Relaxed structures: P-31c Ti3O(0001) on R3m InSe(0001)

4 cells of Ti3O(0001) on 7 of InSe(0001), with [2-1-10] along [41-50]; the film is strained by +3.8% and +3.8% in the plane and −2.1% along its normal. The learned potential PET-MAD placed the film on the substrate, for up to three pairs of terminations. DFT then relaxed up to 6 Å on each side of the interface, with the rest of the substrate held and the rest of the film rigid, and the same atoms of each slab alone.

The strained slab of P-31c Ti3O(0001) alone (24 O and 72 Ti atoms), relaxed in r2SCAN+rVV10:
96
Lattice="-2.011 10.4495 0 -8.044 -6.9663 0 0 0 25.6" pbc="T T F"
Ti -5.882 -4.433 6.614
Ti -7.879 -2.128 6.607
Ti -4.854 -1.533 6.607
Ti -1.86 -0.95 6.614
Ti -6.887 0.791 6.614
Ti -3.857 1.355 6.607
Ti -0.832 1.95 6.607
Ti -8.884 3.097 6.607
Ti -5.859 3.692 6.607
Ti -2.865 4.274 6.614
Ti -4.863 6.58 6.607
Ti -1.837 7.175 6.607
Ti -5.253 0.223 8.749
Ti -1.231 3.706 8.749
Ti -6.259 5.447 8.749
Ti -2.237 8.931 8.749
Ti -7.199 -5.657 8.75
Ti -6.162 -2.661 8.751
Ti -3.177 -2.174 8.75
Ti -8.205 -0.433 8.75
Ti -2.139 0.822 8.751
Ti -7.167 2.563 8.751
Ti -4.183 3.051 8.75
Ti -3.145 6.046 8.751
O -4.53 -3.279 9.988
O -6.541 -0.956 9.986
O -0.508 0.204 9.988
O -5.535 1.945 9.988
O -2.519 2.527 9.986
O -7.546 4.268 9.986
O -1.513 5.428 9.988
O -3.524 7.751 9.986
Ti -5.824 -4.454 11.193
Ti -7.893 -2.068 11.193
Ti -4.901 -1.572 11.193
Ti -1.802 -0.971 11.193
Ti -6.829 0.771 11.193
Ti -3.871 1.415 11.193
Ti -0.879 1.911 11.193
Ti -8.898 3.156 11.193
Ti -5.907 3.652 11.193
Ti -2.807 4.254 11.193
Ti -4.876 6.639 11.193
Ti -1.885 7.135 11.193
Ti -7.175 -5.567 13.397
Ti -6.254 -2.685 13.398
Ti -3.153 -2.084 13.397
Ti -8.181 -0.342 13.397
Ti -5.187 0.155 13.395
Ti -2.232 0.798 13.398
Ti -7.26 2.539 13.398
Ti -4.159 3.141 13.397
Ti -1.165 3.639 13.395
Ti -6.192 5.38 13.395
Ti -3.238 6.023 13.398
Ti -2.17 8.863 13.395
O -7.548 -3.859 14.61
O -6.54 -0.956 14.611
O -3.526 -0.375 14.61
O -8.553 1.366 14.61
O -2.518 2.527 14.611
O -7.545 4.269 14.611
O -4.531 4.849 14.61
O -3.523 7.752 14.611
Ti -5.907 -4.471 15.799
Ti -7.84 -2.135 15.801
Ti -4.871 -1.492 15.8
Ti -1.886 -0.988 15.799
Ti -6.913 0.754 15.799
Ti -3.818 1.348 15.801
Ti -0.849 1.991 15.8
Ti -8.846 3.09 15.801
Ti -5.877 3.732 15.8
Ti -2.891 4.237 15.799
Ti -4.824 6.573 15.801
Ti -1.855 7.216 15.8
Ti -7.183 -5.723 18.048
Ti -6.109 -2.613 18.048
Ti -3.161 -2.24 18.048
Ti -8.188 -0.498 18.048
Ti -5.318 0.251 18.05
Ti -2.087 0.87 18.048
Ti -7.114 2.612 18.048
Ti -4.166 2.985 18.048
Ti -1.296 3.734 18.05
Ti -6.324 5.476 18.05
Ti -3.092 6.095 18.048
Ti -2.302 8.959 18.05
O -4.526 -3.274 18.956
O -6.538 -0.957 18.959
O -0.504 0.209 18.956
O -5.532 1.951 18.956
O -2.516 2.526 18.959
O -7.544 4.268 18.959
O -1.51 5.434 18.956
O -3.522 7.751 18.959

The interface (42 In, 24 O, 42 Se and 72 Ti atoms), relaxed in r2SCAN+rVV10:
180
Lattice="-2.011 10.4495 0 -8.044 -6.9663 0 0 0 50.4" pbc="T T F"
Se -8.039 -6.96 6.781
Se -6.028 -3.477 6.781
Se -8.039 0.006 6.781
Se -4.017 0.006 6.781
Se -6.028 3.489 6.781
Se -2.006 3.489 6.781
Se -4.017 6.972 6.781
In -8.039 -4.638 8.054
In -6.028 -1.155 8.054
In -2.006 -1.155 8.054
In -8.039 2.328 8.054
In -4.017 2.328 8.054
In -6.028 5.812 8.054
In -2.006 5.812 8.054
In -8.044 -4.644 10.849
In -6.033 -1.161 10.849
In -2.011 -1.161 10.849
In -8.044 2.322 10.849
In -4.022 2.322 10.849
In -6.033 5.805 10.849
In -2.011 5.805 10.849
Se -6.033 -3.483 12.12
Se -8.044 0 12.12
Se -4.022 0 12.12
Se 0 0 12.12
Se -6.033 3.483 12.12
Se -2.011 3.483 12.12
Se -4.022 6.966 12.12
Se -8.044 -4.644 15.224
Se -6.033 -1.161 15.224
Se -2.011 -1.161 15.224
Se -8.044 2.322 15.224
Se -4.022 2.322 15.224
Se -6.033 5.805 15.224
Se -2.011 5.805 15.224
In -8.044 -2.322 16.494
In -4.022 -2.322 16.494
In -6.033 1.161 16.494
In -2.011 1.161 16.494
In -8.044 4.644 16.494
In -4.022 4.644 16.494
In -2.011 8.127 16.494
In -8.044 -2.322 19.282
In -4.022 -2.322 19.282
In -6.033 1.161 19.282
In -2.011 1.161 19.282
In -8.044 4.644 19.282
In -4.022 4.644 19.282
In -2.011 8.127 19.282
Se -8.044 -4.644 20.552
Se -6.033 -1.161 20.552
Se -2.011 -1.161 20.552
Se -8.044 2.322 20.552
Se -4.022 2.322 20.552
Se -6.033 5.805 20.552
Se -2.011 5.805 20.552
Se -8.044 -2.322 23.656
Se -4.022 -2.322 23.656
Se -6.033 1.161 23.656
Se -2.011 1.161 23.656
Se -8.044 4.644 23.656
Se -4.022 4.644 23.656
Se -2.011 8.127 23.656
In -6.046 -3.411 24.935
In -3.972 -0.017 24.882
In -6.018 3.436 24.889
In -4.054 6.947 24.907
In -8 -6.926 24.955
In -8.115 0.011 24.964
In -2.003 3.483 24.985
In -4.67 -0.342 27.541
In -6.409 4.019 27.576
In -2.277 9.657 27.649
In -5.751 -4.039 27.653
In -7.408 -0.023 27.72
In -3.749 7.243 27.69
In -1.928 3.294 28.105
Se -4.28 4.784 28.984
Se -7.809 2.377 29.134
Se -3.971 -2.418 29.171
Se -8.129 -5.748 29.421
Se -7.262 -2.751 29.417
Se -3.284 0.972 29.362
Se -1.418 6.485 29.433
O -6.18 0.092 30.348
O -7.122 5.283 30.332
O -3.166 8.806 30.338
O -2.091 3.518 30.37
Ti -5.475 -3.496 31.227
Ti -4.574 -0.458 31.243
Ti -1.483 0.021 31.229
Ti -8.41 4.187 31.249
Ti -8.546 -3.978 31.327
Ti -7.465 -1.001 31.271
Ti -9.609 1.299 31.27
Ti -6.474 1.732 31.307
Ti -5.551 4.751 31.286
Ti -2.483 5.18 31.313
Ti -4.417 7.702 31.285
Ti -3.446 2.484 31.351
Ti -5.812 -1.723 33.443
Ti -2.857 -1.058 33.449
Ti -9.813 3.034 33.45
Ti -6.856 -4.554 33.473
Ti -8.792 -2.198 33.482
Ti -7.891 0.688 33.466
Ti -4.786 1.263 33.481
Ti -1.799 1.759 33.487
Ti -6.817 3.505 33.468
Ti -3.876 4.166 33.504
Ti -5.782 6.508 33.453
Ti -2.796 6.997 33.463
O -8.168 -5.722 34.687
O -7.16 -2.821 34.687
O -4.148 -2.237 34.677
O -9.177 -0.493 34.687
O -3.149 0.654 34.692
O -8.179 2.407 34.687
O -5.162 2.98 34.699
O -4.154 5.898 34.693
Ti -8.461 -3.993 35.9
Ti -5.505 -3.352 35.899
Ti -7.539 -1.115 35.9
Ti -4.439 -0.51 35.9
Ti -1.483 0.131 35.899
Ti -9.467 1.232 35.9
Ti -6.511 1.873 35.899
Ti -3.517 2.368 35.9
Ti -8.544 4.11 35.9
Ti -5.445 4.715 35.9
Ti -2.489 5.356 35.899
Ti -4.522 7.593 35.9
Ti -6.819 -4.61 38.098
Ti -8.892 -2.226 38.101
Ti -5.791 -1.624 38.099
Ti -2.797 -1.127 38.098
Ti -7.825 0.615 38.098
Ti -4.87 1.257 38.101
Ti -1.769 1.859 38.099
Ti -9.898 2.999 38.101
Ti -6.796 3.6 38.099
Ti -3.803 4.098 38.098
Ti -5.875 6.482 38.101
Ti -2.775 7.083 38.099
O -8.171 -5.72 39.314
O -4.149 -2.237 39.314
O -9.177 -0.495 39.314
O -6.162 0.084 39.307
O -5.155 2.988 39.314
O -2.14 3.567 39.307
O -7.168 5.308 39.307
O -3.146 8.792 39.307
Ti -8.541 -4.015 40.509
Ti -5.447 -3.415 40.509
Ti -7.512 -1.034 40.508
Ti -4.519 -0.532 40.509
Ti -1.425 0.068 40.509
Ti -9.546 1.21 40.509
Ti -6.452 1.81 40.509
Ti -3.49 2.449 40.508
Ti -8.518 4.191 40.508
Ti -5.524 4.693 40.509
Ti -2.43 5.293 40.509
Ti -4.495 7.674 40.508
Ti -6.908 -4.622 42.69
Ti -8.858 -2.134 42.685
Ti -5.737 -1.694 42.686
Ti -2.886 -1.139 42.69
Ti -7.913 0.603 42.69
Ti -4.836 1.349 42.685
Ti -1.715 1.789 42.686
Ti -9.864 3.091 42.685
Ti -6.743 3.531 42.686
Ti -3.891 4.086 42.69
Ti -5.842 6.574 42.685
Ti -2.721 7.014 42.686
O -8.175 -5.717 43.661
O -4.153 -2.234 43.661
O -9.181 -0.493 43.661
O -5.159 2.99 43.661

The strained slab of P-31c Ti3O(0001) alone (24 O and 72 Ti atoms), relaxed in r2SCAN+rVV10:
96
Lattice="-2.011 10.4495 0 -8.044 -6.9663 0 0 0 26.88" pbc="T T F"
O -6.16 0.075 6.798
O -2.139 3.558 6.798
O -7.166 5.3 6.798
O -3.144 8.783 6.798
Ti -8.591 -3.955 7.738
Ti -5.481 -3.493 7.739
Ti -7.438 -1.028 7.738
Ti -4.568 -0.472 7.738
Ti -1.458 -0.01 7.739
Ti -9.595 1.27 7.738
Ti -6.486 1.731 7.739
Ti -3.416 2.455 7.738
Ti -8.444 4.197 7.738
Ti -5.574 4.753 7.738
Ti -2.464 5.215 7.739
Ti -4.421 7.68 7.738
Ti -6.882 -4.553 9.908
Ti -8.806 -2.213 9.908
Ti -5.818 -1.715 9.909
Ti -2.86 -1.07 9.908
Ti -7.887 0.672 9.908
Ti -4.784 1.27 9.908
Ti -1.796 1.768 9.908
Ti -9.812 3.011 9.908
Ti -6.823 3.51 9.908
Ti -3.865 4.155 9.908
Ti -5.789 6.495 9.908
Ti -2.801 6.993 9.909
O -8.173 -5.729 11.129
O -7.167 -2.827 11.132
O -4.151 -2.246 11.129
O -9.178 -0.504 11.129
O -3.145 0.656 11.132
O -8.173 2.398 11.132
O -5.156 2.979 11.129
O -4.151 5.881 11.132
Ti -8.462 -3.999 12.339
Ti -5.506 -3.358 12.338
Ti -7.539 -1.121 12.339
Ti -4.44 -0.516 12.339
Ti -1.484 0.125 12.338
Ti -9.468 1.225 12.339
Ti -6.511 1.866 12.338
Ti -3.517 2.362 12.339
Ti -8.545 4.104 12.339
Ti -5.446 4.709 12.339
Ti -2.489 5.35 12.338
Ti -4.523 7.587 12.339
Ti -6.82 -4.616 14.537
Ti -8.893 -2.232 14.54
Ti -5.792 -1.631 14.539
Ti -2.798 -1.133 14.537
Ti -7.825 0.608 14.537
Ti -4.871 1.251 14.54
Ti -1.77 1.852 14.539
Ti -9.898 2.992 14.54
Ti -6.797 3.594 14.539
Ti -3.803 4.092 14.537
Ti -5.876 6.476 14.54
Ti -2.775 7.077 14.539
O -6.163 0.078 15.746
O -2.141 3.561 15.746
O -7.168 5.302 15.746
O -3.146 8.785 15.746
O -8.172 -5.726 15.753
O -4.15 -2.243 15.753
O -9.178 -0.502 15.753
O -5.155 2.981 15.753
Ti -8.541 -4.021 16.948
Ti -5.448 -3.421 16.948
Ti -7.513 -1.04 16.947
Ti -4.519 -0.538 16.948
Ti -1.426 0.062 16.948
Ti -9.547 1.204 16.948
Ti -6.453 1.804 16.948
Ti -3.491 2.443 16.947
Ti -8.518 4.184 16.947
Ti -5.525 4.687 16.948
Ti -2.431 5.287 16.948
Ti -4.496 7.668 16.947
Ti -6.909 -4.628 19.129
Ti -8.859 -2.14 19.124
Ti -5.738 -1.7 19.125
Ti -2.886 -1.145 19.129
Ti -7.914 0.596 19.129
Ti -4.837 1.343 19.124
Ti -1.716 1.783 19.125
Ti -9.864 3.084 19.124
Ti -6.743 3.525 19.125
Ti -3.892 4.08 19.129
Ti -5.842 6.568 19.124
Ti -2.721 7.008 19.125
O -8.176 -5.723 20.1
O -4.154 -2.24 20.1
O -9.181 -0.499 20.1
O -5.159 2.984 20.1
